Relaxed surfaces of Sr4Sb6O19 (Pn-3)

Miller indices refer to the conventional cell with roughly a = 9.4 Å. A slab's termination, or an adsorbate's site, needn't be the most stable one. Unless it was free, the lattice is the bulk crystal's, which may come from another functional.

A (211) slab (114 O, 36 Sb and 24 Sr atoms), relaxed in r2SCAN with the first 60 atoms held:
174
Lattice="13.3357 0 0 0 16.3328 0 0 0 27.9085" pbc="T T F"
Sr 0 3.496 11.765
Sr 6.668 15.559 12.294
O 6.352 4.718 12.448
O 11.355 7.529 12.446
O 11.463 15.607 12.509
O 2.401 4.683 12.568
O 10.934 4.683 12.568
O 2.401 12.849 12.568
O 10.934 12.849 12.568
O 6.352 12.974 12.574
Sb 4.413 4.564 12.652
Sb 4.413 12.73 12.652
O 6.668 1.961 12.877
Sr 1.896 10.115 12.86
O 6.668 10.127 12.877
Sr 11.44 10.115 12.86
O 2.296 7.529 12.993
O 2.188 15.607 13.055
Sb 7.746 3.603 13.331
Sb 10.002 6.325 13.275
Sb 7.746 11.769 13.331
Sb 10.002 14.491 13.275
O 8.964 7.953 13.592
O 4.169 11.102 13.709
O 8.855 16.031 13.655
O 4.796 0.213 13.837
O 4.169 3.024 13.835
O 4.687 8.468 13.774
Sr 0 0.4 13.954
O 0 2.722 13.954
O 0 10.889 13.954
Sr 0 13.21 13.954
O 8.649 5.142 14.134
O 9.167 10.587 14.074
O 8.54 13.398 14.071
O 9.167 2.509 14.199
O 4.371 5.657 14.316
O 4.48 13.913 14.253
Sb 5.589 1.841 14.577
Sb 3.334 7.286 14.634
Sb 5.589 10.008 14.577
Sb 3.334 15.452 14.634
O 11.039 6.081 14.916
O 11.148 14.337 14.853
Sr 1.896 3.496 15.049
O 6.668 3.484 15.031
Sr 11.44 3.496 15.049
O 6.668 11.65 15.031
O 6.983 0.637 15.334
O 2.401 0.761 15.341
O 10.934 0.761 15.341
Sb 8.923 0.881 15.256
O 2.401 8.928 15.341
O 10.934 8.928 15.341
Sb 8.923 9.047 15.256
O 1.872 14.337 15.399
O 1.981 6.081 15.462
O 6.983 8.892 15.46
Sr 6.668 14.385 15.615
Sr 0 10.115 16.143
O 9.647 1.538 7.944
O 9.504 10.244 8.053
O 2.402 1.679 8.406
O 2.446 10.037 8.351
O 4.778 11.705 8.442
O 12.921 10.282 8.476
O 12.987 2.097 8.682
O 4.818 2.538 8.71
Sr 4.533 0.002 8.945
Sb 11.105 10.03 8.928
Sb 11.133 1.806 9
O 0.04 7.646 9.03
Sr 7.104 11.067 8.983
Sr 8.796 15.454 9.139
O 0.008 15.728 9.077
O 8.73 12.948 9.245
O 8.526 4.622 9.392
Sb 1.056 9.255 9.537
Sb 3.198 11.583 9.457
Sb 1.063 0.952 9.638
Sb 3.262 3.198 9.607
O 2.515 13.385 9.638
O 2.562 5.007 9.653
O 6.708 0.083 9.941
O 11.244 13.97 9.917
O 10.812 0.243 10.037
O 11.333 5.762 9.979
O 10.788 8.453 9.956
Sr 6.905 2.5 10.105
O 6.768 8.556 10.123
Sr 6.784 6.141 10.227
O 2.502 8.026 10.347
O 2.508 16.048 10.259
O 11.061 3.124 10.352
O 10.975 11.149 10.486
O 1.694 10.827 10.574
O 1.889 2.416 10.748
Sb 9.884 4.664 10.733
Sb 12.3 7.282 10.683
Sb 9.908 12.792 10.749
Sb 12.279 15.404 10.727
O 4.563 3.43 11.061
O 4.333 11.397 11.095
O 13.245 8.996 11.215
O 13.259 0.783 11.268
Sb 2.309 6.318 11.33
Sr 4.816 8.912 11.343
O 0.386 6.055 11.357
Sr 8.659 8.902 11.375
Sb 2.296 14.445 11.359
O 4.32 6.238 11.487
O 0.351 14.282 11.542
O 4.302 14.363 11.503
O 9.004 14.413 11.544
O 8.969 6.281 11.558
O 8.571 11.501 11.564
O 8.647 3.377 11.657
O 4.764 2.109 16.344
O 4.689 10.234 16.251
O 4.367 7.33 16.35
O 9.015 7.373 16.421
O 4.332 15.53 16.364
O 9.034 15.58 16.406
O 12.984 15.662 16.366
Sr 4.676 4.709 16.534
Sb 11.04 15.498 16.549
Sr 8.52 4.699 16.566
Sb 11.026 7.292 16.579
O 12.949 7.556 16.552
O 0.077 12.828 16.641
O 0.09 4.614 16.694
O 9.003 2.214 16.814
O 8.773 10.181 16.848
Sb 3.427 0.818 17.16
Sb 1.035 6.329 17.225
Sb 3.452 8.947 17.175
O 11.447 11.194 17.161
Sb 1.057 14.54 17.181
O 11.641 2.784 17.335
O 2.361 2.462 17.422
O 10.833 5.585 17.562
O 2.275 10.487 17.556
O 10.827 13.896 17.65
Sr 6.551 7.47 17.682
O 6.567 5.055 17.785
Sr 6.431 11.11 17.803
O 2.002 7.849 17.929
O 2.524 13.367 17.871
O 2.547 5.158 17.953
O 6.628 13.528 17.967
O 2.092 15.973 17.992
O 10.821 0.225 18.271
O 10.774 8.604 18.256
Sb 10.074 10.412 18.302
Sb 12.273 12.658 18.271
Sb 12.28 4.355 18.371
Sb 10.138 2.028 18.451
O 4.809 8.989 18.517
O 4.606 0.663 18.663
O 13.328 14.216 18.832
Sr 4.54 14.49 18.77
Sr 6.231 2.543 18.925
O 13.295 5.965 18.879
Sb 2.203 11.804 18.908
Sb 2.231 3.581 18.981
Sr 8.803 13.608 18.963
O 8.517 11.072 19.199
O 0.348 11.514 19.226
O 0.415 3.328 19.432
O 8.557 1.906 19.467
O 10.933 11.931 19.502
O 10.89 3.574 19.558
O 3.832 3.367 19.856
O 3.689 12.073 19.964

A (100) slab (76 O, 24 Sb and 16 Sr atoms), relaxed in r2SCAN:
116
Lattice="9.4298 0 0 0 9.4298 0 0 0 34.9939" pbc="T T F"
O 0.034 3.112 7.607
O 9.396 6.318 7.607
Sb 0 4.715 8.568
Sr 8.173 1.732 8.942
O 7.461 4.487 8.872
O 1.969 4.943 8.872
Sr 1.257 7.698 8.942
O 4.715 4.715 9.083
O 0 0 10.163
O 6.188 2.637 10.22
O 3.242 6.793 10.22
O 3.454 0.011 10.292
Sb 3.195 4.724 10.299
Sb 6.235 4.706 10.299
O 5.976 9.419 10.292
O 3.179 2.665 10.401
O 0.062 3.365 10.385
O 9.368 6.065 10.385
O 6.251 6.764 10.401
Sb 4.713 1.529 10.617
Sb 4.717 7.901 10.617
Sr 1.222 1.371 11.592
Sr 8.208 8.059 11.592
O 4.715 4.715 11.677
Sb 0 4.715 11.796
O 2.026 4.693 11.878
O 7.404 4.737 11.878
O 4.666 1.552 12.523
O 4.764 7.877 12.523
O 0.121 3.203 13.095
O 9.308 6.226 13.095
O 2.747 0.087 13.586
O 6.683 9.343 13.586
Sb 4.715 0 13.749
O 0 0 13.791
Sr 3.28 3.473 13.76
Sr 6.149 5.957 13.76
O 1.542 1.994 15.049
O 7.888 7.436 15.049
Sb 1.524 0.009 15.122
Sb 9.418 3.188 15.068
O 1.323 4.715 15.108
O 4.715 4.715 15.118
O 8.107 4.715 15.108
Sb 0.012 6.241 15.068
Sb 7.905 9.42 15.122
O 4.708 1.326 15.22
O 7.874 1.984 15.156
O 1.556 7.446 15.156
O 4.721 8.104 15.22
O 0 0 16.437
Sr 6.04 3.359 16.47
Sr 3.39 6.07 16.47
O 6.713 0.089 16.686
O 2.717 9.341 16.686
Sb 4.715 0 16.751
O 9.337 3.167 17.067
O 0.093 6.263 17.067
O 4.808 1.548 17.927
O 4.622 7.882 17.927
Sb 0 4.715 18.243
O 7.432 4.626 18.307
O 1.998 4.804 18.307
Sr 8.105 1.356 18.524
Sr 1.325 8.074 18.524
O 4.715 4.715 18.557
O 6.271 2.731 19.838
O 0.006 3.389 19.774
O 9.423 6.041 19.774
O 3.159 6.699 19.838
O 0 0 19.876
O 3.392 0 19.885
O 6.038 0 19.885
Sb 4.727 1.527 19.926
O 3.173 2.721 19.945
Sb 3.191 4.706 19.872
Sb 6.239 4.724 19.872
O 6.257 6.709 19.945
Sb 4.703 7.903 19.926
Sr 1.434 1.242 21.234
Sb 0 4.715 21.245
O 4.715 4.715 21.203
Sr 7.995 8.188 21.234
O 1.968 4.628 21.408
O 7.462 4.802 21.408
O 4.593 1.512 21.899
O 4.836 7.918 21.899
O 0.049 3.162 22.471
O 9.381 6.267 22.471
O 2.689 0.022 23.116
O 6.74 9.408 23.116
Sb 4.715 0 23.197
O 0 0 23.317
Sr 3.493 3.344 23.402
Sr 5.937 6.086 23.402
Sb 0.002 3.186 24.377
Sb 9.428 6.244 24.377
O 4.653 1.35 24.609
O 1.536 2.049 24.593
O 7.894 7.38 24.593
O 4.776 8.08 24.609
Sb 7.91 0.009 24.695
O 1.261 4.704 24.702
O 8.169 4.726 24.702
Sb 1.52 9.42 24.695
O 7.957 2.078 24.774
O 4.715 4.715 24.831
O 1.473 7.352 24.774
O 0 0 25.911
O 6.684 0.228 26.122
Sr 5.972 2.983 26.052
Sr 3.458 6.446 26.052
O 2.746 9.202 26.122
Sb 4.715 0 26.426
O 4.681 1.603 27.387
O 4.749 7.827 27.387

A (110) slab (76 O, 24 Sb and 16 Sr atoms), relaxed in r2SCAN with the first 50 atoms held:
116
Lattice="9.4298 0 0 0 13.3357 0 0 0 28.5291" pbc="T T F"
Sb 4.715 4.413 11.936
O 6.705 4.371 11.869
O 7.44 11.039 11.869
Sb 0 11.08 11.936
O 2.725 4.48 11.977
O 1.99 11.148 11.977
O 4.715 2.401 12.082
O 0 4.266 12.082
O 0 9.069 12.082
O 4.715 10.934 12.082
O 4.638 6.352 12.18
O 0.077 13.02 12.18
Sb 1.525 3.334 13.015
Sb 7.904 3.334 13.015
Sb 3.189 10.002 13.015
Sb 6.24 10.002 13.015
O 4.638 0.315 13.85
O 0.077 6.983 13.85
O 0 2.401 13.947
O 4.715 4.266 13.947
O 4.715 9.069 13.947
O 0 10.934 13.947
O 2.725 2.188 14.052
Sb 4.715 2.255 14.094
Sb 0 8.923 14.094
O 1.99 8.855 14.052
O 6.705 2.296 14.161
O 7.44 8.964 14.161
O 1.544 4.796 14.368
O 3.171 11.463 14.368
Sr 1.34 0 14.453
O 7.886 4.687 14.477
Sr 3.374 6.668 14.453
O 6.259 11.355 14.477
Sb 0 5.589 15.27
Sb 4.715 12.257 15.27
O 4.792 2.499 16.033
O 9.353 9.167 16.033
O 0 0 16.349
O 3.396 0 16.349
O 6.034 0 16.349
Sr 8.089 1.896 16.349
Sr 6.055 4.772 16.349
O 1.319 6.668 16.349
O 4.715 6.668 16.349
O 8.111 6.668 16.349
Sr 6.055 8.564 16.349
Sr 8.089 11.44 16.349
O 9.353 4.169 16.664
O 4.792 10.836 16.664
O 4.058 5.801 7.242
O 0.657 12.468 7.242
Sr 2.244 0.864 8.126
Sr 2.471 7.532 8.126
O 6.588 4.208 8.31
O 7.556 10.876 8.31
Sb 5.115 5.355 8.713
Sb 9.03 12.023 8.713
O 0.259 2.345 9.243
O 4.456 9.013 9.243
O 4.325 0.189 9.414
O 0.389 6.857 9.414
Sr 8.643 4.594 9.594
Sr 5.502 11.262 9.594
O 7.965 0.052 9.651
O 6.18 6.72 9.651
Sr 6.032 1.895 9.774
O 3.561 6.428 9.817
Sr 8.112 8.563 9.774
O 1.154 13.096 9.817
O 4.589 3.99 10.012
O 0.126 10.658 10.012
Sb 0.002 1.097 10.698
Sb 4.713 7.764 10.698
O 7.898 2.026 11.502
O 6.246 8.694 11.502
Sr 3.3 0.016 11.566
Sr 1.415 6.684 11.566
O 1.552 1.847 11.693
O 3.163 8.515 11.693
Sb 4.708 1.051 17.398
Sb 0.007 7.719 17.398
O 6.23 1.982 18.221
O 7.915 8.65 18.221
O 3.164 1.883 18.271
O 1.551 8.551 18.271
Sr 1.337 0.001 18.383
Sr 3.378 6.669 18.383
O 9.426 2.437 18.584
O 7.386 4.444 18.613
Sb 0.003 4.48 18.63
O 4.719 9.105 18.584
Sb 4.711 11.148 18.63
O 6.758 11.112 18.613
O 4.7 4.324 18.784
O 2.037 4.545 18.759
O 0.052 6.386 18.819
O 0.014 10.991 18.784
O 2.678 11.213 18.759
O 4.663 13.053 18.819
Sb 3.18 3.243 19.62
Sb 1.535 9.91 19.62
Sb 6.226 3.28 19.656
Sb 7.919 9.948 19.656
Sb 9.378 2.206 20.545
Sb 4.767 8.874 20.545
O 0.073 0.369 20.58
O 9.373 4.163 20.574
O 4.642 7.037 20.58
O 4.771 10.83 20.574
O 1.958 2.368 20.791
O 4.698 2.773 20.775
O 2.757 9.036 20.791
O 0.016 9.441 20.775
O 7.405 2.376 20.858
O 6.74 9.044 20.858

A (211) slab (114 O, 36 Sb and 24 Sr atoms), relaxed in r2SCAN with the first 58 atoms held:
174
Lattice="13.3357 0 0 0 16.3328 0 0 0 26.4207" pbc="T T F"
Sr 6.668 10.115 11.55
O 11.355 2.085 11.702
O 6.352 15.607 11.705
O 2.401 7.405 11.824
O 10.934 7.405 11.824
O 6.352 7.529 11.83
O 11.463 10.163 11.765
O 2.401 15.571 11.824
O 10.934 15.571 11.824
Sb 4.413 7.286 11.908
Sb 4.413 15.452 11.908
Sr 1.896 4.67 12.116
O 6.668 4.683 12.134
Sr 11.44 4.67 12.116
O 6.668 12.849 12.134
O 2.296 2.085 12.249
O 2.188 10.163 12.312
Sb 10.002 0.881 12.531
Sb 10.002 9.047 12.531
Sb 7.746 6.325 12.588
Sb 7.746 14.491 12.588
O 8.964 2.509 12.848
O 8.855 10.587 12.911
O 4.687 3.024 13.03
O 4.169 5.657 12.965
O 4.796 11.102 13.093
O 4.169 13.913 13.091
O 0 5.444 13.21
Sr 0 7.766 13.21
Sr 0 11.289 13.21
O 0 13.611 13.21
O 9.167 5.142 13.33
O 8.54 7.953 13.327
O 8.649 16.031 13.39
O 4.48 8.468 13.51
O 9.167 13.398 13.455
O 4.371 0.213 13.572
Sb 5.589 4.564 13.833
Sb 5.589 12.73 13.833
Sb 3.334 1.841 13.89
Sb 3.334 10.008 13.89
O 11.148 8.892 14.109
O 11.039 0.637 14.172
O 6.668 6.206 14.287
Sr 1.896 14.385 14.305
O 6.668 14.372 14.287
Sr 11.44 14.385 14.305
Sb 8.923 3.603 14.512
Sb 8.923 11.769 14.512
O 2.401 3.484 14.597
O 10.934 3.484 14.597
O 6.983 11.526 14.59
O 2.401 11.65 14.597
O 10.934 11.65 14.597
O 1.981 0.637 14.718
O 6.983 3.448 14.716
O 1.872 8.892 14.655
Sr 6.668 8.94 14.871
O 10.192 4.788 6.626
O 10.428 12.433 6.743
O 4.356 7.068 7.601
O 2.665 4.557 7.737
O 13.146 4.783 7.742
O 2.651 12.79 7.751
Sr 0.075 16.039 7.849
O 4.956 14.641 7.918
Sb 11.267 4.695 8.065
O 13.295 13.46 8.116
O 13.105 10.88 8.23
Sb 11.512 12.627 8.191
O 0.098 2.136 8.284
Sr 4.668 9.392 8.329
O 8.958 7.57 8.421
Sr 8.893 9.934 8.359
O 8.608 15.433 8.549
Sb 3.115 6.262 8.731
Sb 1.151 3.815 8.815
Sb 3.368 14.291 8.866
O 2.322 15.981 8.902
O 2.31 8.033 8.997
Sb 1.247 12.054 8.99
Sr 6.558 0.352 9.177
O 11.402 0.354 9.17
O 10.842 3.128 9.162
O 11.289 8.672 9.182
O 6.675 10.772 9.165
O 10.755 11.329 9.395
Sr 6.736 13.216 9.409
O 11.165 14.094 9.437
O 6.647 2.567 9.524
O 2.49 10.611 9.452
O 2.507 2.568 9.633
O 11.115 5.78 9.65
O 1.641 5.435 9.835
Sb 12.239 1.941 9.96
Sb 9.945 7.355 9.987
Sb 12.238 10.12 9.996
Sb 9.866 15.499 9.95
O 1.936 13.517 10.066
O 4.29 6 10.304
O 4.53 14.163 10.415
O 0.34 0.607 10.516
Sr 8.479 3.408 10.465
Sr 4.868 3.454 10.511
O 13.303 3.532 10.47
Sb 2.277 0.882 10.641
O 13.329 11.764 10.567
O 4.259 0.703 10.669
O 4.274 8.92 10.736
Sb 2.234 9.049 10.664
O 9.061 0.8 10.774
O 0.303 8.974 10.786
O 9.024 8.985 10.808
O 8.688 6.06 10.886
O 8.617 14.233 10.879
Sr 13.185 14.463 11.097
Sr 0.151 4.592 15.324
O 4.718 4.822 15.542
O 4.648 12.995 15.535
O 4.275 1.922 15.647
O 4.312 10.07 15.613
O 13.033 10.081 15.635
O 9.061 10.135 15.685
Sb 11.058 1.841 15.78
O 9.077 2.019 15.752
Sb 11.102 10.006 15.756
O 12.996 2.116 15.904
O 0.007 7.291 15.854
Sr 8.467 15.601 15.91
O 8.805 4.892 16.006
O 0.033 15.523 15.951
Sr 4.857 15.646 15.956
O 9.045 13.055 16.117
O 11.399 5.537 16.355
Sb 1.097 8.935 16.425
Sb 3.39 11.699 16.433
Sb 1.096 0.781 16.461
Sb 3.47 3.556 16.47
O 11.695 13.62 16.586
O 10.828 0.154 16.788
O 2.221 13.275 16.771
O 6.688 0.155 16.897
O 2.171 4.961 16.983
Sr 6.6 5.839 17.012
O 2.58 7.725 17.026
O 10.846 8.444 16.969
Sr 6.778 2.37 17.243
O 2.046 10.383 17.238
O 1.934 2.368 17.251
O 6.661 8.283 17.256
O 2.494 15.927 17.258
Sb 12.089 7.001 17.431
O 11.026 11.022 17.424
O 11.013 3.074 17.518
Sb 9.968 4.764 17.555
Sb 12.185 15.24 17.606
Sb 10.221 12.793 17.689
O 4.727 3.622 17.872
O 4.378 11.485 17.999
O 13.238 0.587 18.137
Sr 4.443 9.121 18.061
Sr 8.668 9.663 18.092
Sb 1.823 6.428 18.23
O 0.231 8.175 18.191
O 0.041 5.594 18.305
Sb 2.069 14.36 18.356
O 8.38 4.414 18.503
Sr 13.26 3.016 18.572
O 10.685 6.265 18.669
O 0.19 14.272 18.679
O 10.671 14.497 18.684
O 8.979 11.987 18.82
O 2.908 6.622 19.678
O 3.144 14.266 19.794

A (310) slab (152 O, 48 Sb and 32 Sr atoms), relaxed in r2SCAN with the first 98 atoms held:
232
Lattice="9.4298 0 0 0 29.8195 0 0 0 27.3278" pbc="T T F"
Sr 6.055 7.66 11.53
O 9.353 8.34 11.518
Sr 8.089 22.569 11.53
O 4.792 23.25 11.518
O 7.44 2.932 11.612
O 4.638 13.328 11.57
O 6.705 17.841 11.612
O 0.077 28.237 11.57
Sb 0 2.938 11.691
Sb 4.715 17.848 11.691
O 4.715 2.742 11.756
O 1.99 2.98 11.758
O 0 17.652 11.756
O 2.725 17.89 11.758
Sr 1.34 12.776 11.968
Sr 3.374 27.685 11.968
Sb 0 6.446 12.129
Sb 4.715 21.356 12.129
Sb 3.189 1.491 12.173
Sb 6.24 1.491 12.173
Sb 4.715 11.445 12.217
Sb 1.525 16.401 12.173
Sb 7.904 16.401 12.173
Sb 0 26.355 12.217
Sr 3.374 5.116 12.378
Sr 1.34 20.026 12.378
O 1.99 0.002 12.588
O 4.715 0.24 12.59
O 2.725 14.911 12.588
O 0 15.15 12.59
Sb 0 0.044 12.655
O 7.44 0.05 12.734
Sb 4.715 14.954 12.655
O 6.705 14.96 12.734
O 0.077 4.564 12.776
O 4.792 9.551 12.828
Sr 8.089 10.232 12.816
O 4.638 19.474 12.776
O 9.353 24.461 12.828
Sr 6.055 25.142 12.816
O 7.886 6.899 13.242
O 6.259 21.808 13.242
O 1.544 6.753 13.291
O 3.171 21.662 13.291
O 0 1.908 13.424
O 4.715 16.818 13.424
O 0 11.928 13.664
O 3.396 11.928 13.664
O 6.034 11.928 13.664
O 1.319 26.838 13.664
O 4.715 26.838 13.664
O 8.111 26.838 13.664
O 4.715 7.038 13.904
O 0 21.948 13.904
O 3.171 2.193 14.037
O 1.544 17.103 14.037
O 6.259 2.047 14.085
O 7.886 16.957 14.085
Sr 8.089 13.623 14.512
O 4.792 14.304 14.499
Sr 6.055 28.533 14.512
O 9.353 29.214 14.499
O 4.638 4.382 14.552
O 6.705 8.895 14.594
O 0.077 19.291 14.552
O 7.44 23.805 14.594
O 0 8.706 14.738
O 2.725 8.944 14.74
Sb 4.715 8.902 14.672
O 4.715 23.616 14.738
Sb 0 23.812 14.672
O 1.99 23.854 14.74
Sr 1.34 3.83 14.95
Sr 3.374 18.74 14.95
Sb 4.715 12.41 15.111
Sb 0 27.32 15.111
Sb 4.715 2.5 15.199
Sb 1.525 7.455 15.155
Sb 7.904 7.455 15.155
Sb 0 17.409 15.199
Sb 3.189 22.365 15.155
Sb 6.24 22.365 15.155
Sr 1.34 11.08 15.36
Sr 3.374 25.99 15.36
O 2.725 5.966 15.57
Sb 4.715 6.008 15.637
O 0 6.204 15.572
Sb 0 20.917 15.637
O 1.99 20.875 15.57
O 4.715 21.114 15.572
O 6.705 6.014 15.716
O 7.44 20.924 15.716
O 4.792 0.606 15.81
Sr 8.089 1.286 15.798
O 4.638 10.528 15.758
O 9.353 15.515 15.81
Sr 6.055 16.196 15.798
O 0.077 25.438 15.758
O 4.876 15.393 7.674
O 0.025 13.704 7.809
O 4.658 28.66 7.806
O 5.424 1.64 8.032
O 1.345 5.138 8.021
O 9.408 10.282 8.013
O 8.807 16.553 8.049
O 3.347 20.11 8.025
O 4.681 25.249 8.013
Sr 6.268 17.06 8.125
O 6.435 19.688 8.22
O 7.695 4.652 8.28
Sr 7.774 2.286 8.382
O 7.294 11.917 8.487
O 6.831 26.933 8.479
O 4.705 22.345 8.629
O 9.41 7.384 8.656
O 4.588 11.767 8.782
O 0.123 26.801 8.788
Sb 9.274 12.052 8.865
Sb 4.853 26.975 8.878
Sr 2.83 6.76 8.98
O 1.915 12.083 8.965
Sr 1.855 21.62 8.997
O 2.78 27.106 9.013
Sb 9.287 5.41 9.127
Sb 4.862 20.316 9.113
O 0.064 24.293 9.087
Sb 4.931 0.245 9.204
O 4.618 9.282 9.165
Sb 6.156 10.589 9.196
Sr 3.686 14.377 9.213
Sb 9.22 15.156 9.221
Sb 7.96 25.57 9.181
Sb 3.084 10.6 9.325
Sb 1.622 25.543 9.278
O 1.961 9.051 9.416
O 2.725 24.001 9.432
O 7.285 9.033 9.542
O 6.832 24.035 9.535
Sr 1.182 29.082 9.53
Sb 9.332 9.051 9.597
Sb 4.786 23.953 9.616
O 9.394 3.485 9.858
O 4.786 18.45 9.873
Sr 8.028 19.226 9.993
Sr 6.068 4.41 10.096
O 3.243 0.678 10.167
O 1.452 15.578 10.214
O 6.416 0.932 10.287
O 9.095 13.408 10.273
O 7.746 15.808 10.312
O 5.057 28.37 10.269
O 9.297 10.815 10.532
O 4.813 25.772 10.527
O 4.577 6.074 10.603
O 0.093 20.969 10.592
O 1.246 5.915 10.696
O 8.048 5.926 10.721
O 3.453 20.874 10.7
O 6.087 20.9 10.713
O 0.041 1.03 10.915
O 4.676 15.965 10.966
O 6.208 10.933 11.09
O 7.93 25.936 11.07
O 1.565 25.982 11.138
O 3.131 10.989 11.188
O 1.584 27.783 16.127
O 3.128 12.765 16.203
O 7.936 27.833 16.228
O 6.207 12.843 16.272
O 4.704 7.896 16.417
O 0.04 22.804 16.358
O 3.452 3 16.615
O 6.09 3.005 16.6
O 1.268 17.896 16.621
O 8.069 17.883 16.613
O 0.144 2.861 16.72
O 4.631 17.822 16.726
O 9.369 12.992 16.808
O 4.852 27.945 16.787
O 1.551 8.066 17.026
O 7.858 8.095 17.036
O 6.402 22.957 17.014
O 5.051 25.349 17.046
O 3.263 23.184 17.11
Sr 6.124 19.549 17.339
Sr 8.195 4.609 17.378
O 4.69 5.425 17.448
O 9.325 10.279 17.472
O 9.366 20.342 17.458
O 7.333 14.777 17.695
Sb 9.356 14.906 17.706
Sb 4.815 29.711 17.729
O 6.863 29.719 17.781
O 1.976 14.839 17.857
O 2.756 29.698 17.907
Sb 3.119 13.32 18.038
Sb 1.633 28.155 17.998
Sr 3.189 9.636 18.121
O 4.654 14.581 18.132
Sb 4.925 23.603 18.104
Sr 1.033 24.382 18.115
Sb 7.989 28.167 18.128
Sb 4.86 3.531 18.196
Sb 0.029 8.334 18.231
Sb 6.191 13.254 18.169
Sb 9.3 18.482 18.219
O 0.098 29.468 18.163
Sr 1.887 2.177 18.347
Sr 2.889 17.18 18.33
O 2.801 26.665 18.337
Sb 9.325 11.948 18.473
Sb 4.873 26.705 18.453
O 0.129 26.98 18.524
O 1.936 11.845 18.557
O 4.58 12.077 18.604
O 4.739 1.545 18.674
Sr 6.278 6.745 18.722
O 9.422 16.499 18.718
O 6.855 26.831 18.826
O 7.372 11.878 18.876
O 6.424 4.324 19.021
O 8.707 6.772 19.039
O 7.726 19.114 19.113
Sr 7.872 21.705 19.236
O 3.363 3.771 19.296
O 9.392 13.703 19.319
O 1.4 18.714 19.284
O 5.338 22.204 19.272
O 4.737 28.467 19.309
O 1.239 9.057 19.482
O 4.69 25.054 19.511
O 9.272 23.378 19.666

A (110) slab (76 O, 24 Sb and 16 Sr atoms), relaxed in r2SCAN with the first 48 atoms held:
116
Lattice="9.4298 0 0 0 13.3357 0 0 0 28.4203" pbc="T T F"
O 2.725 2.188 11.756
Sb 4.715 2.255 11.797
Sb 0 8.923 11.797
O 1.99 8.855 11.756
O 6.705 2.296 11.865
O 7.44 8.964 11.865
O 1.544 4.796 12.071
O 3.171 11.463 12.071
Sr 1.34 0 12.157
O 7.886 4.687 12.18
Sr 3.374 6.668 12.157
O 6.259 11.355 12.18
Sb 0 5.589 12.974
Sb 4.715 12.257 12.974
O 4.792 2.499 13.737
O 9.353 9.167 13.737
O 0 0 14.052
O 3.396 0 14.052
O 6.034 0 14.052
Sr 8.089 1.896 14.052
Sr 6.055 4.772 14.052
O 1.319 6.668 14.052
O 4.715 6.668 14.052
O 8.111 6.668 14.052
Sr 6.055 8.564 14.052
Sr 8.089 11.44 14.052
O 9.353 4.169 14.368
O 4.792 10.836 14.368
Sb 4.715 1.079 15.131
Sb 0 7.746 15.131
Sr 1.34 0 15.948
O 6.259 1.981 15.925
Sr 3.374 6.668 15.948
O 7.886 8.649 15.925
O 3.171 1.872 16.033
O 1.544 8.54 16.033
O 7.44 4.371 16.24
O 6.705 11.039 16.24
Sb 0 4.413 16.308
O 1.99 4.48 16.349
O 2.725 11.148 16.349
Sb 4.715 11.08 16.308
O 0 2.401 16.454
O 4.715 4.266 16.454
O 4.715 9.069 16.454
O 0 10.934 16.454
O 0.077 6.352 16.552
O 4.638 13.02 16.552
O 4.638 5.581 7.993
O 0.077 12.249 7.993
Sb 9.35 0.804 8.777
Sb 4.795 7.472 8.777
O 7.859 1.96 9.189
O 6.286 8.628 9.189
O 1.618 1.685 9.332
Sr 0.912 6.635 9.319
O 3.096 8.353 9.332
Sr 3.803 13.303 9.319
O 6.699 4.403 9.562
O 7.446 11.071 9.562
Sb 4.762 4.512 9.72
O 2.732 4.564 9.671
O 1.982 11.232 9.671
Sb 9.382 11.18 9.72
O 4.645 2.479 9.762
O 0.05 4.264 9.76
O 0.07 9.147 9.762
O 4.665 10.932 9.76
O 4.915 6.406 10.371
O 9.23 13.074 10.371
Sb 1.554 3.339 10.708
Sb 7.894 3.35 10.665
Sb 3.161 10.007 10.708
Sb 6.251 10.018 10.665
O 4.655 0.315 11.513
O 0.059 6.983 11.513
O 0.009 2.399 11.563
O 4.705 9.067 11.563
O 4.687 4.241 11.7
O 0.028 10.909 11.7
Sb 3.185 3.325 17.398
Sb 6.197 3.319 17.387
Sb 1.53 9.993 17.398
Sb 7.947 9.987 17.387
O 9.397 0.327 18.2
O 4.748 6.995 18.2
O 4.68 2.335 18.26
O 9.428 4.286 18.311
O 0.035 9.003 18.26
O 4.716 10.954 18.311
O 1.969 2.179 18.436
O 7.424 2.268 18.446
O 2.746 8.847 18.436
O 6.72 8.936 18.446
Sb 9.429 2.271 18.493
Sb 4.716 8.939 18.493
O 3.215 4.747 18.771
O 1.5 11.415 18.771
O 6.117 4.548 18.936
O 8.028 11.216 18.936
Sr 3.365 0.086 19.049
Sr 1.35 6.753 19.049
Sb 4.691 5.735 19.684
Sb 0.024 12.402 19.684
O 9.126 2.381 20.384
Sr 8.123 4.686 20.44
O 5.018 9.049 20.384
Sr 6.021 11.354 20.44
O 5.041 0.022 20.628
O 9.104 6.69 20.628
Sr 6.801 1.432 20.681
O 3.246 6.437 20.683
Sr 7.344 8.1 20.681
O 1.469 13.105 20.683
O 6.1 6.084 20.94
O 8.045 12.751 20.94
